Relaxed surfaces of Cd2Zn2Te3Se (C2)

Miller indices refer to the conventional cell with roughly a = 13.9 Å, b = 6.3 Å, c = 6.3 Å, beta = 116.6°. A slab's termination, or an adsorbate's site, needn't be the most stable one. Unless it was free, the lattice is the bulk crystal's, which may come from another functional.

A (101) slab (10 Cd, 5 Se, 15 Te and 10 Zn atoms), relaxed in r2SCAN+rVV10:
40
Lattice="6.166 0 0 0 17.2359 0 0 0 23.2746" pbc="T T F"
Te 1.412 10.595 6.855
Te 1.271 15.226 6.962
Te 1.378 2.371 7.083
Se 1.566 6.538 7.179
Cd 2.628 12.926 7.645
Cd 2.806 0.125 7.805
Zn 2.59 4.505 7.831
Zn 2.651 8.56 7.79
Zn 0.044 2.16 9.324
Zn 0.016 15.276 9.259
Se 4.839 0.106 9.426
Te 4.64 4.282 9.364
Cd 0.137 6.537 9.394
Cd 0.211 10.838 9.383
Te 4.518 8.712 9.541
Te 4.686 13.099 9.471
Te 1.54 15.088 11.432
Cd 3.204 0.114 11.53
Zn 3.073 12.942 11.543
Te 1.382 2.278 11.637
Se 1.698 10.896 11.637
Cd 3.204 4.443 11.744
Zn 3.073 8.851 11.732
Te 1.54 6.705 11.843
Te 4.518 13.081 13.733
Se 4.839 4.451 13.848
Te 4.686 8.694 13.804
Te 4.64 0.275 13.911
Cd 0.211 10.954 13.892
Cd 0.137 15.255 13.881
Zn 0.044 2.397 13.951
Zn 0.016 6.517 14.016
Zn 2.59 0.052 15.444
Cd 2.806 4.432 15.47
Zn 2.651 13.233 15.484
Cd 2.628 8.867 15.63
Se 1.566 15.255 16.096
Te 1.378 2.186 16.191
Te 1.271 6.567 16.313
Te 1.412 11.197 16.419

A (11-1) slab (6 Cd, 3 Se, 9 Te and 6 Zn atoms), relaxed in r2SCAN+rVV10 with the first 8 atoms held:
24
Lattice="7.4619 0 0 -2.4182 7.1029 0 0 0 25.4771" pbc="T T F"
Te 0.678 1.03 11.546
Zn 0.751 3.653 11.665
Cd 3.147 7.049 11.665
Se 3.078 4.412 11.754
Zn 4.302 3.637 13.729
Te -0.665 4.416 13.725
Cd 1.789 0.079 13.929
Te 4.394 1.033 13.931
Te 3.339 4.492 6.906
Se 0.674 0.743 7.227
Cd 0.997 3.272 7.716
Zn 3.587 6.909 7.751
Zn 1.768 0.094 9.291
Te 4.284 0.877 9.335
Cd 4.251 3.691 9.448
Te -0.554 4.589 9.583
Te 3.105 4.63 15.831
Zn 5.595 0.154 16.149
Se 0.508 0.894 16.13
Cd 0.504 3.583 16.184
Zn -0.35 6.935 17.616
Cd 4.656 3.389 17.726
Te 4.36 0.746 18.378
Te -0.497 4.568 18.609

A (30-1) slab (10 Cd, 5 Se, 15 Te and 10 Zn atoms), relaxed in r2SCAN+rVV10:
40
Lattice="6.166 0 0 0 17.3791 0 0 0 23.202" pbc="T T F"
Te 1.442 11.101 6.857
Te 1.32 15.217 6.941
Te 1.61 2.137 7.088
Se 1.664 6.571 7.178
Zn 0.277 0.049 7.724
Cd 0.367 8.729 7.746
Cd 0.289 4.458 7.755
Zn 0.154 13.103 7.831
Cd 2.921 15.16 9.247
Te 4.447 0.14 9.331
Zn 2.803 6.583 9.312
Cd 2.864 11.013 9.272
Zn 2.803 2.209 9.422
Te 4.282 4.397 9.444
Te 4.404 8.666 9.501
Se 4.573 13.068 9.466
Zn 5.893 13.061 11.543
Cd 6.079 0.103 11.596
Se 1.568 2.197 11.601
Cd 6.079 4.291 11.606
Te 1.396 6.671 11.56
Te 1.227 10.887 11.601
Te 1.396 15.103 11.643
Zn 5.893 8.712 11.659
Se 4.573 8.705 13.736
Te 4.404 13.107 13.701
Zn 2.803 2.185 13.78
Te 4.282 17.376 13.758
Te 4.447 4.254 13.871
Cd 2.864 10.76 13.93
Zn 2.803 15.19 13.89
Cd 2.921 6.613 13.955
Zn 0.154 8.67 15.371
Cd 0.289 17.315 15.447
Zn 0.277 4.345 15.478
Cd 0.367 13.044 15.456
Se 1.664 15.203 16.024
Te 1.61 2.257 16.114
Te 1.32 6.556 16.261
Te 1.442 10.673 16.345

A (210) slab (10 Cd, 5 Se, 15 Te and 10 Zn atoms), relaxed in r2SCAN+rVV10 with the first 8 atoms held:
40
Lattice="6.154 0 0 0.1007 17.3244 0 0 0 23.2487" pbc="T T F"
Zn 4.523 5.463 11.539
Te 6.154 7.522 11.521
Zn 4.658 1.044 11.627
Te 5.983 3.296 11.625
Te 0.171 11.958 11.625
Cd 4.714 14.217 11.646
Cd 4.567 9.815 11.718
Se 6.204 16.394 11.728
Te 0.052 3.156 6.899
Te 6.241 16.182 6.93
Te 0.314 7.544 7.007
Se 0.207 12.066 7.257
Zn 5.023 1.025 7.701
Cd 4.914 5.414 7.824
Cd 5.163 9.837 7.796
Zn 5.127 14.033 7.779
Cd 1.481 3.353 9.314
Zn 1.528 7.51 9.325
Zn 1.483 11.928 9.309
Te 2.936 9.742 9.425
Te 3.104 14.008 9.358
Cd 1.43 16.278 9.394
Te 3.161 1.091 9.466
Se 3.008 5.537 9.584
Te 2.976 1.056 13.673
Te 3.175 5.531 13.793
Te 2.919 14.141 13.807
Zn 1.414 16.322 13.831
Se 3.041 9.894 13.882
Zn 1.562 11.879 13.904
Cd 1.402 3.373 13.978
Cd 1.452 7.745 13.979
Zn 4.889 9.776 15.397
Cd 4.995 1.316 15.525
Zn 5.093 5.459 15.504
Cd 5.075 14.174 15.522
Te 0.167 11.788 16.119
Se 0.042 3.494 16.229
Te 0.368 16.397 16.233
Te 6.074 7.684 16.319

A (11-1) slab (6 Cd, 3 Se, 9 Te and 6 Zn atoms), relaxed in r2SCAN+rVV10 with the first 8 atoms held:
24
Lattice="7.4619 0 0 -2.4182 7.1029 0 0 0 25.4763" pbc="T T F"
Zn 1.806 0.077 11.55
Te 4.301 0.857 11.546
Cd 4.337 3.622 11.749
Te -0.52 4.577 11.752
Te 0.678 1.03 13.722
Zn 0.751 3.653 13.842
Cd 3.147 7.049 13.841
Se 3.078 4.412 13.931
Te -0.531 4.377 6.865
Te 4.579 0.926 7.096
Zn 4.758 3.388 7.767
Cd -0.258 6.934 7.858
Cd 0.546 3.555 9.322
Zn 5.648 0.145 9.354
Te 3.181 4.594 9.387
Se 0.538 0.89 9.602
Te -0.687 4.441 15.89
Zn 4.242 3.694 16.007
Te 4.365 1.048 16.135
Cd 1.725 0.113 16.207
Zn 3.583 6.995 17.745
Cd 0.949 3.286 17.787
Te 3.371 4.495 18.351
Se 0.596 0.819 18.479

A (100) slab (6 Cd, 3 Se, 9 Te and 6 Zn atoms), relaxed in r2SCAN+rVV10:
24
Lattice="6.154 0 0 0 6.166 0 0 0 32.6313" pbc="T T F"
Te 0.493 1.35 6.75
Cd 4.909 0.501 8.604
Zn 1.264 2.578 8.769
Te 6.055 4.421 10.043
Se 3.076 1.627 10.142
Zn 4.513 2.974 11.631
Cd 1.588 6.087 11.578
Te 5.995 1.45 13.184
Te 3.193 4.54 13.245
Cd 1.415 3.075 14.827
Zn 4.661 6.048 14.818
Te 3.027 1.312 16.316
Se 6.104 4.72 16.316
Cd 4.638 3.075 17.804
Zn 1.392 6.048 17.814
Te 0.058 1.45 19.447
Te 2.861 4.54 19.387
Zn 1.54 2.974 21
Cd 4.465 6.087 21.053
Se 2.978 1.627 22.489
Te 6.152 4.421 22.589
Zn 4.789 2.578 23.862
Cd 1.145 0.501 24.028
Te 5.56 1.35 25.881

A (11-1) slab (10 Cd, 5 Se, 15 Te and 10 Zn atoms), relaxed in r2SCAN+rVV10 with the first 16 atoms held:
40
Lattice="7.4619 0 0 -2.4182 7.1029 0 0 0 34.1884" pbc="T T F"
Zn 4.302 3.637 13.729
Te -0.665 4.416 13.725
Cd 1.789 0.079 13.929
Te 4.394 1.033 13.931
Te 3.174 4.59 15.901
Zn 5.665 0.11 16.021
Cd 0.6 3.505 16.021
Se 0.53 0.868 16.11
Zn 1.755 0.093 18.085
Te 4.25 0.873 18.081
Cd 4.285 3.638 18.284
Te -0.572 4.593 18.287
Te 0.627 1.046 20.257
Zn 0.699 3.669 20.376
Cd 3.096 7.065 20.376
Se 3.026 4.428 20.466
Te 3.351 4.474 6.865
Se 0.692 0.729 7.171
Cd 1.009 3.255 7.684
Zn 3.61 6.892 7.704
Zn 1.789 0.073 9.23
Te 4.302 0.861 9.285
Cd 4.272 3.674 9.405
Te -0.537 4.573 9.552
Te 0.71 1.013 11.487
Cd 3.142 7.057 11.631
Zn 0.746 3.646 11.655
Se 3.088 4.393 11.709
Zn 4.275 3.638 22.417
Te -0.676 4.402 22.514
Cd 1.752 0.099 22.652
Te 4.392 1.034 22.728
Te 3.1 4.623 24.562
Zn 5.595 0.136 24.94
Se 0.504 0.883 24.887
Cd 0.515 3.569 24.97
Zn -0.351 6.924 26.372
Cd 4.649 3.382 26.461
Te 4.348 0.747 27.155
Te -0.515 4.562 27.377

A (101) slab (16 Cd, 8 Se, 24 Te and 16 Zn atoms), relaxed in r2SCAN+rVV10 with the first 20 atoms held:
64
Lattice="6.166 0 0 0 17.2359 0 0 0 29.7913" pbc="T T F"
Cd 3.089 4.441 11.716
Te 1.466 6.691 11.74
Te 4.549 8.663 13.707
Cd 0.006 10.913 13.731
Zn 6.031 2.404 13.822
Se 4.696 4.458 13.81
Zn 6.031 6.512 13.797
Te 4.401 13.076 13.81
Te 4.549 0.252 13.912
Cd 0.006 15.238 13.888
Te 1.466 2.225 15.879
Cd 3.089 4.475 15.903
Zn 2.948 0.073 15.969
Te 1.318 6.637 15.982
Zn 2.948 13.201 15.994
Se 1.613 15.255 15.982
Cd 3.089 8.799 16.06
Te 1.466 11.049 16.085
Te 4.549 13.022 18.051
Cd 0.006 15.272 18.075
Te 1.333 10.623 6.804
Te 1.269 2.366 7.031
Te 1.16 15.231 6.979
Se 1.471 6.543 7.108
Zn 2.548 8.567 7.738
Cd 2.537 12.94 7.666
Cd 2.699 0.135 7.807
Zn 2.48 4.504 7.779
Zn 6.089 2.158 9.262
Te 4.524 4.282 9.323
Cd 0.025 6.532 9.311
Cd 0.091 10.86 9.308
Zn 6.074 15.288 9.274
Se 4.719 0.111 9.445
Te 4.418 8.719 9.49
Te 4.576 13.116 9.514
Te 1.429 15.086 11.456
Cd 3.072 0.115 11.556
Te 1.269 2.286 11.57
Se 1.586 10.916 11.563
Zn 2.971 12.955 11.602
Zn 2.929 8.874 11.662
Zn 6.012 10.839 18.129
Te 4.352 0.191 18.222
Cd 6.155 2.362 18.236
Zn 6.054 6.758 18.189
Se 4.669 8.797 18.229
Te 4.512 4.626 18.336
Se 1.636 2.366 20.346
Te 1.493 6.597 20.278
Te 1.335 10.994 20.301
Zn 3.006 0.319 20.53
Zn 2.991 4.424 20.517
Cd 3.174 8.853 20.483
Cd 3.108 13.181 20.48
Te 1.441 15.43 20.468
Cd 5.782 2.342 21.985
Zn 5.563 15.209 22.013
Cd 5.62 6.772 22.126
Zn 5.631 11.146 22.054
Se 4.554 13.169 22.683
Te 4.352 0.111 22.76
Te 4.243 4.482 22.812
Te 4.416 9.089 22.987

A (30-1) slab (16 Cd, 8 Se, 24 Te and 16 Zn atoms), relaxed in r2SCAN+rVV10 with the first 20 atoms held:
64
Lattice="6.166 0 0 0 17.3791 0 0 0 29.6651" pbc="T T F"
Zn 6.031 8.7 11.701
Te 1.466 15.127 11.703
Zn 2.948 2.186 13.655
Cd 3.089 6.596 13.749
Te 4.549 13.138 13.653
Te 4.401 0 13.755
Se 4.696 8.69 13.755
Cd 3.089 10.783 13.762
Te 4.549 4.241 13.858
Zn 2.948 15.193 13.856
Te 1.466 2.252 15.807
Zn 6.031 8.679 15.809
Te 1.318 6.493 15.91
Cd 0.006 13.089 15.903
Se 1.613 15.182 15.91
Cd 0.006 17.276 15.917
Zn 6.031 4.306 16.01
Te 1.466 10.733 16.012
Te 4.549 8.744 17.962
Zn 2.948 15.171 17.964
Te 1.53 11.101 6.822
Te 1.702 2.141 7.029
Te 1.455 15.216 6.975
Se 1.773 6.58 7.112
Zn 0.391 0.051 7.714
Cd 0.408 4.468 7.732
Cd 0.477 8.728 7.739
Zn 0.252 13.106 7.818
Zn 2.937 6.593 9.224
Cd 2.986 11.005 9.21
Te 4.557 0.141 9.318
Zn 2.928 2.218 9.338
Cd 3.008 15.17 9.32
Te 4.405 4.401 9.434
Te 4.53 8.67 9.517
Se 4.675 13.076 9.456
Se 1.689 2.192 11.516
Te 1.493 6.656 11.452
Te 1.342 10.882 11.541
Zn 6.029 13.057 11.508
Cd 0.011 0.132 11.594
Cd 0.04 4.271 11.614
Cd 3.123 2.222 18.051
Se 4.772 4.301 18.149
Cd 3.094 6.361 18.072
Te 4.425 12.99 18.124
Zn 2.946 10.815 18.157
Te 4.576 17.216 18.213
Te 1.447 15.202 20.148
Te 1.322 2.091 20.232
Se 1.592 10.796 20.209
Zn 6.011 4.274 20.327
Te 1.474 6.351 20.347
Cd 6.091 8.701 20.345
Zn 6.02 17.279 20.441
Cd 6.069 12.867 20.455
Zn 3.335 10.766 21.847
Cd 3.491 2.024 21.933
Cd 3.56 15.144 21.926
Zn 3.474 6.442 21.951
Te 4.785 4.351 22.637
Se 4.856 17.292 22.553
Te 4.538 8.656 22.69
Te 4.613 12.77 22.843

A (210) slab (16 Cd, 8 Se, 24 Te and 16 Zn atoms), relaxed in r2SCAN+rVV10 with the first 20 atoms held:
64
Lattice="6.154 0 0 0.1007 17.3244 0 0 0 29.7448" pbc="T T F"
Cd 4.567 9.815 11.718
Se 6.204 16.394 11.728
Te 3.027 1.054 13.686
Zn 1.496 16.319 13.704
Te 3.198 5.49 13.79
Cd 1.587 7.749 13.811
Zn 1.631 11.901 13.792
Te 2.956 14.153 13.79
Cd 1.44 3.348 13.883
Se 3.077 9.926 13.893
Zn 4.523 9.852 15.869
Te 6.154 11.911 15.851
Cd 4.614 1.282 15.977
Zn 4.658 5.433 15.958
Te 5.983 7.685 15.955
Cd 4.567 14.204 16.048
Te 0.171 16.347 15.956
Se 6.104 3.459 16.059
Zn 1.395 3.384 18.035
Te 3.027 5.443 18.017
Te 0.051 3.141 6.859
Te 0.115 16.167 6.926
Te 0.335 7.533 6.954
Se 0.226 12.057 7.216
Zn 5.042 1.008 7.693
Cd 4.938 5.41 7.8
Cd 5.193 9.823 7.772
Zn 5.149 14.019 7.771
Cd 1.518 3.339 9.247
Zn 1.526 11.916 9.246
Zn 1.547 7.499 9.269
Te 2.967 9.726 9.402
Te 3.134 14 9.362
Cd 1.431 16.258 9.406
Te 3.172 1.069 9.451
Se 3.027 5.53 9.556
Zn 4.516 5.445 11.53
Te 6.173 7.506 11.456
Zn 4.644 1.051 11.626
Te 6.013 3.285 11.551
Te 0.234 11.934 11.569
Cd 4.742 14.186 11.662
Zn 1.645 16.277 18.124
Te 2.868 1.219 18.162
Cd 1.46 7.776 18.202
Te 3.264 9.903 18.197
Cd 1.576 12.144 18.162
Se 3.115 14.317 18.312
Te 6.12 16.31 20.176
Te 0.053 3.463 20.289
Se 6.105 7.813 20.389
Te 5.982 12.075 20.357
Zn 4.471 14.251 20.409
Cd 4.44 1.302 20.511
Cd 4.481 5.68 20.464
Zn 4.649 9.802 20.477
Zn 1.793 7.703 21.91
Zn 1.973 3.389 22.001
Cd 1.981 16.559 22.033
Cd 1.996 12.103 22.058
Se 3.063 1.423 22.748
Te 3.221 9.709 22.664
Te 2.974 5.605 22.821
Te 3.415 14.336 22.8

A (11-1) slab (10 Cd, 5 Se, 15 Te and 10 Zn atoms), relaxed in r2SCAN+rVV10 with the first 16 atoms held:
40
Lattice="7.4619 0 0 -2.4182 7.1029 0 0 0 34.1877" pbc="T T F"
Te 0.678 1.03 13.722
Zn 0.751 3.653 13.842
Cd 3.147 7.049 13.841
Se 3.078 4.412 13.931
Zn 4.302 3.637 15.905
Te -0.665 4.416 15.901
Cd 1.789 0.079 16.105
Te 4.394 1.033 16.108
Te 3.174 4.59 18.078
Zn 5.665 0.11 18.197
Cd 0.6 3.505 18.197
Se 0.53 0.868 18.286
Zn 1.755 0.093 20.261
Te 4.25 0.873 20.257
Cd 4.285 3.638 20.461
Te -0.572 4.593 20.464
Te -0.501 4.357 6.816
Te 4.611 0.895 7.034
Zn 4.803 3.35 7.735
Cd -0.215 6.904 7.837
Zn 5.698 0.1 9.274
Cd 0.602 3.521 9.252
Te 3.233 4.554 9.366
Se 0.572 0.864 9.573
Te 4.339 0.814 11.457
Zn 1.817 0.075 11.556
Te -0.477 4.554 11.677
Cd 4.359 3.592 11.764
Te 0.646 1.036 22.471
Zn 0.709 3.672 22.558
Cd 3.083 7.059 22.585
Se 3.05 4.4 22.715
Te -0.719 4.443 24.627
Zn 4.219 3.688 24.787
Te 4.331 1.045 24.895
Cd 1.691 0.111 24.956
Cd 0.917 3.291 26.524
Zn 3.554 6.989 26.5
Te 3.334 4.494 27.121
Se 0.565 0.824 27.224
